Relaxed structures: Fm-3m SrO(100) on R-3m KHoS2(10-11)

9 cells of SrO(100) on 4 of KHoS2(10-11), with [01-3] along [1-210]; the film is strained by +2.4% and −3.5% in the plane and +0.4% along its normal. The learned potential PET-MAD placed the film on the substrate, for up to three pairs of terminations. DFT then relaxed up to 6 Å on each side of the interface, with the rest of the substrate held and the rest of the film rigid, and the same atoms of each slab alone.

The interface (24 Ho, 24 K, 63 O, 48 S and 63 Sr atoms), relaxed in r2SCAN+rVV10:
222
Lattice="-7.9991 0 0 3.9996 -14.7261 0 0 0 51.84" pbc="T T F"
K -2.024 -10.399 6.616
K -4.024 -3.036 6.616
S -0.03 -8.279 7.502
S -3.968 -8.213 7.455
S -2.03 -0.916 7.502
S -5.968 -0.85 7.455
Ho -4.014 -14.295 8.536
Ho -6.014 -6.932 8.536
Ho 0.013 -14.224 8.582
Ho -1.986 -6.861 8.582
S 2.018 -12.489 9.32
S -2.019 -12.428 9.26
S -4.019 -5.065 9.26
S 0.019 -5.125 9.32
K -4.04 -10.152 10.019
K 0.041 -10.169 10.041
K -6.039 -2.789 10.019
K -1.959 -2.806 10.041
S -2.01 -7.843 11.034
S 2.011 -7.842 11.024
S -4.01 -0.48 11.034
S 0.011 -0.479 11.024
Ho -2.002 -13.47 11.856
Ho 2.004 -13.488 11.863
Ho -4.002 -6.107 11.856
Ho 0.004 -6.125 11.863
S -4 -11.851 12.79
S 0 -11.851 12.79
S -5.999 -4.488 12.79
S -2 -4.488 12.79
K -2 -9.536 13.591
K 2 -9.536 13.591
K -4 -2.173 13.591
K 0 -2.173 13.591
S -2 -14.584 14.393
S 2 -14.584 14.393
S -4 -7.22 14.393
S 0 -7.22 14.393
Ho -4 -12.946 15.302
Ho 0 -12.946 15.302
Ho -5.999 -5.582 15.302
Ho -2 -5.582 15.302
S -2 -11.308 16.211
S 2 -11.308 16.211
S -4 -3.945 16.211
S 0 -3.945 16.211
K -4 -8.992 17.012
K 0 -8.992 17.012
K -5.999 -1.629 17.012
K -2 -1.629 17.012
S -4 -14.04 17.814
S 0 -14.04 17.814
S -5.999 -6.677 17.814
S -2 -6.677 17.814
Ho -2 -12.402 18.723
Ho 2 -12.402 18.723
Ho -4 -5.039 18.723
Ho 0 -5.039 18.723
S -4 -10.764 19.632
S 0 -10.764 19.632
S -5.999 -3.401 19.632
S -2 -3.401 19.632
K -2 -8.449 20.433
K 2 -8.449 20.433
K -4 -1.086 20.433
K 0 -1.086 20.433
S -2 -13.497 21.235
S 2 -13.497 21.235
S -4 -6.134 21.235
S 0 -6.134 21.235
Ho -3.992 -11.877 22.137
Ho 0.004 -11.885 22.132
Ho -6.001 -4.511 22.148
Ho -2.008 -4.513 22.136
S -1.985 -10.175 22.986
S 2.003 -10.173 22.974
S -4.003 -2.815 23.006
S -0.013 -2.81 22.99
K -4.052 -7.849 23.985
K 0.045 -7.85 23.967
K -6.038 -0.495 24.003
K -1.953 -0.495 23.999
S -3.994 -12.883 24.657
S 0.033 -12.922 24.702
S -2.006 -5.554 24.685
S -6.03 -5.529 24.665
Ho -1.981 -11.17 25.411
Ho 2.039 -11.111 25.41
Ho -4.037 -3.813 25.447
Ho -0.015 -3.76 25.433
S -3.942 -9.814 26.525
S 0.023 -9.792 26.493
S -6.019 -2.452 26.524
S -2.051 -2.444 26.52
K -1.962 -7.526 27.139
K -3.976 -0.151 27.294
O 1.372 -14.283 29.64
Sr -6.333 -3.601 29.633
Sr -0.117 -0.404 29.642
Sr -2.854 -10.206 29.679
Sr 0.346 -8.637 29.686
O -2.153 -7.713 29.681
Sr -3.177 -2.101 29.745
O -3.487 -12.661 29.813
Sr 2.07 -11.809 29.75
Sr -4.637 -6.93 29.758
O 0.948 -6.095 29.759
Sr -1.442 -5.237 29.821
O -3.897 -4.505 29.783
O -5.62 -1.127 29.802
Sr -1.079 -13.401 29.917
O -0.385 -11.034 29.896
O -5.275 -9.378 29.907
O -0.747 -2.839 29.898
O -0.144 -0.364 32.245
Sr 1.429 -14.303 32.271
O -1.025 -13.466 32.324
Sr -3.496 -12.641 32.312
O 2.077 -11.856 32.27
Sr -0.37 -10.981 32.335
O -2.815 -10.186 32.279
Sr -5.253 -9.378 32.325
O 0.291 -8.543 32.275
Sr -2.136 -7.753 32.268
O -4.582 -6.916 32.264
Sr 0.976 -6.1 32.282
O -1.47 -5.292 32.282
Sr -3.924 -4.468 32.305
O -6.334 -3.651 32.275
Sr -0.769 -2.82 32.326
O -3.232 -2.02 32.266
Sr -5.691 -1.211 32.287
O 1.418 -14.285 34.876
Sr -1.026 -13.466 34.876
O -3.47 -12.648 34.876
Sr 2.085 -11.83 34.876
O -0.36 -11.012 34.876
Sr -2.804 -10.194 34.876
O -5.248 -9.376 34.876
Sr 0.307 -8.558 34.876
O -2.137 -7.74 34.876
Sr -4.581 -6.922 34.876
O 0.974 -6.103 34.876
Sr -1.471 -5.285 34.876
O -3.915 -4.467 34.876
Sr -6.359 -3.649 34.876
O -0.804 -2.831 34.876
Sr -3.248 -2.013 34.876
O -5.692 -1.195 34.876
Sr -0.137 -0.377 34.876
Sr 1.418 -14.285 37.461
O -1.026 -13.466 37.461
Sr -3.47 -12.648 37.461
O 2.085 -11.83 37.461
Sr -0.36 -11.012 37.461
O -2.804 -10.194 37.461
Sr -5.248 -9.376 37.461
O 0.307 -8.558 37.461
Sr -2.137 -7.74 37.461
O -4.581 -6.922 37.461
Sr 0.974 -6.103 37.461
O -1.471 -5.285 37.461
Sr -3.915 -4.467 37.461
O -6.359 -3.649 37.461
Sr -0.804 -2.831 37.461
O -3.248 -2.013 37.461
Sr -5.692 -1.195 37.461
O -0.137 -0.377 37.461
O 1.418 -14.285 40.046
Sr -1.026 -13.466 40.046
O -3.47 -12.648 40.046
Sr 2.085 -11.83 40.046
O -0.36 -11.012 40.046
Sr -2.804 -10.194 40.046
O -5.248 -9.376 40.046
Sr 0.307 -8.558 40.046
O -2.137 -7.74 40.046
Sr -4.581 -6.922 40.046
O 0.974 -6.103 40.046
Sr -1.471 -5.285 40.046
O -3.915 -4.467 40.046
Sr -6.359 -3.649 40.046
O -0.804 -2.831 40.046
Sr -3.248 -2.013 40.046
O -5.692 -1.195 40.046
Sr -0.137 -0.377 40.046
Sr 1.419 -14.286 42.631
O -1.028 -13.466 42.63
Sr -3.469 -12.65 42.631
O 2.083 -11.83 42.63
Sr -0.359 -11.014 42.631
O -2.806 -10.194 42.63
Sr -5.247 -9.378 42.631
O 0.305 -8.557 42.63
Sr -2.136 -7.741 42.631
O -4.583 -6.921 42.63
Sr 0.975 -6.105 42.631
O -1.472 -5.285 42.63
Sr -3.914 -4.469 42.631
O -6.361 -3.649 42.63
Sr -0.803 -2.833 42.631
O -3.25 -2.012 42.63
Sr -5.691 -1.197 42.631
O -0.139 -0.376 42.63
O 1.418 -14.279 45.114
O -3.47 -12.643 45.114
O -0.36 -11.007 45.114
O -5.248 -9.371 45.114
O -2.137 -7.734 45.114
O 0.974 -6.098 45.114
O -3.915 -4.462 45.114
O -0.804 -2.826 45.114
O -5.692 -1.19 45.114
Sr -1.027 -13.467 45.188
Sr 2.084 -11.831 45.188
Sr -2.805 -10.194 45.188
Sr 0.306 -8.558 45.188
Sr -4.582 -6.922 45.188
Sr -1.471 -5.286 45.188
Sr -6.36 -3.649 45.188
Sr -3.249 -2.013 45.188
Sr -0.138 -0.377 45.188

The strained slab of Fm-3m SrO(100) alone (63 O and 63 Sr atoms), relaxed in r2SCAN+rVV10:
126
Lattice="-7.9991 0 0 3.9996 -14.7261 0 0 0 28.8" pbc="T T F"
O 1.42 -14.278 6.749
Sr -1.024 -13.459 6.689
O -3.468 -12.642 6.749
Sr 2.087 -11.823 6.689
O -0.358 -11.006 6.749
Sr -2.802 -10.187 6.689
O -5.246 -9.37 6.749
Sr 0.309 -8.55 6.689
O -2.135 -7.733 6.749
Sr -4.579 -6.914 6.689
O 0.976 -6.097 6.749
Sr -1.469 -5.278 6.689
O -3.913 -4.461 6.749
Sr -6.357 -3.642 6.689
O -0.802 -2.825 6.749
Sr -3.246 -2.006 6.689
O -5.69 -1.188 6.749
Sr -0.136 -0.369 6.689
Sr 1.42 -14.277 9.24
O -1.024 -13.459 9.214
Sr -3.468 -12.64 9.24
O 2.087 -11.822 9.214
Sr -0.357 -11.004 9.24
O -2.802 -10.186 9.214
Sr -5.246 -9.368 9.24
O 0.309 -8.55 9.214
Sr -2.135 -7.732 9.24
O -4.579 -6.914 9.214
Sr 0.976 -6.096 9.24
O -1.468 -5.278 9.214
Sr -3.912 -4.459 9.24
O -6.357 -3.641 9.214
Sr -0.802 -2.823 9.24
O -3.246 -2.005 9.214
Sr -5.69 -1.187 9.24
O -0.135 -0.369 9.214
O 1.421 -14.276 11.814
Sr -1.023 -13.458 11.814
O -3.467 -12.639 11.814
Sr 2.088 -11.821 11.814
O -0.356 -11.003 11.814
Sr -2.8 -10.185 11.814
O -5.245 -9.367 11.814
Sr 0.31 -8.549 11.814
O -2.134 -7.731 11.814
Sr -4.578 -6.913 11.814
O 0.977 -6.095 11.814
Sr -1.467 -5.277 11.814
O -3.912 -4.458 11.814
Sr -6.356 -3.64 11.814
O -0.801 -2.822 11.814
Sr -3.245 -2.004 11.814
O -5.689 -1.186 11.814
Sr -0.134 -0.368 11.814
Sr 1.421 -14.276 14.4
O -1.023 -13.458 14.4
Sr -3.467 -12.639 14.4
O 2.088 -11.821 14.4
Sr -0.356 -11.003 14.4
O -2.8 -10.185 14.4
Sr -5.245 -9.367 14.4
O 0.31 -8.549 14.4
Sr -2.134 -7.731 14.4
O -4.578 -6.913 14.4
Sr 0.977 -6.095 14.4
O -1.467 -5.277 14.4
Sr -3.912 -4.458 14.4
O -6.356 -3.64 14.4
Sr -0.801 -2.822 14.4
O -3.245 -2.004 14.4
Sr -5.689 -1.186 14.4
O -0.134 -0.368 14.4
O 1.421 -14.276 16.985
Sr -1.023 -13.458 16.985
O -3.467 -12.639 16.985
Sr 2.088 -11.821 16.985
O -0.356 -11.003 16.985
Sr -2.8 -10.185 16.985
O -5.245 -9.367 16.985
Sr 0.31 -8.549 16.985
O -2.134 -7.731 16.985
Sr -4.578 -6.913 16.985
O 0.977 -6.095 16.985
Sr -1.467 -5.277 16.985
O -3.912 -4.458 16.985
Sr -6.356 -3.64 16.985
O -0.801 -2.822 16.985
Sr -3.245 -2.004 16.985
O -5.689 -1.186 16.985
Sr -0.134 -0.368 16.985
Sr 1.422 -14.278 19.57
O -1.025 -13.457 19.568
Sr -3.466 -12.641 19.57
O 2.086 -11.821 19.568
Sr -0.355 -11.005 19.57
O -2.802 -10.185 19.568
Sr -5.244 -9.369 19.57
O 0.308 -8.549 19.568
Sr -2.133 -7.733 19.57
O -4.58 -6.912 19.568
Sr 0.978 -6.096 19.57
O -1.469 -5.276 19.568
Sr -3.91 -4.46 19.57
O -6.358 -3.64 19.568
Sr -0.8 -2.824 19.57
O -3.247 -2.004 19.568
Sr -5.688 -1.188 19.57
O -0.136 -0.367 19.568
O 1.421 -14.271 22.053
Sr -1.024 -13.458 22.127
O -3.467 -12.634 22.053
Sr 2.087 -11.822 22.127
O -0.356 -10.998 22.053
Sr -2.801 -10.185 22.127
O -5.245 -9.362 22.053
Sr 0.309 -8.549 22.127
O -2.134 -7.726 22.053
Sr -4.579 -6.913 22.127
O 0.977 -6.089 22.053
Sr -1.468 -5.277 22.127
O -3.911 -4.453 22.053
Sr -6.357 -3.641 22.127
O -0.801 -2.817 22.053
Sr -3.246 -2.004 22.127
O -5.689 -1.181 22.053
Sr -0.135 -0.368 22.127
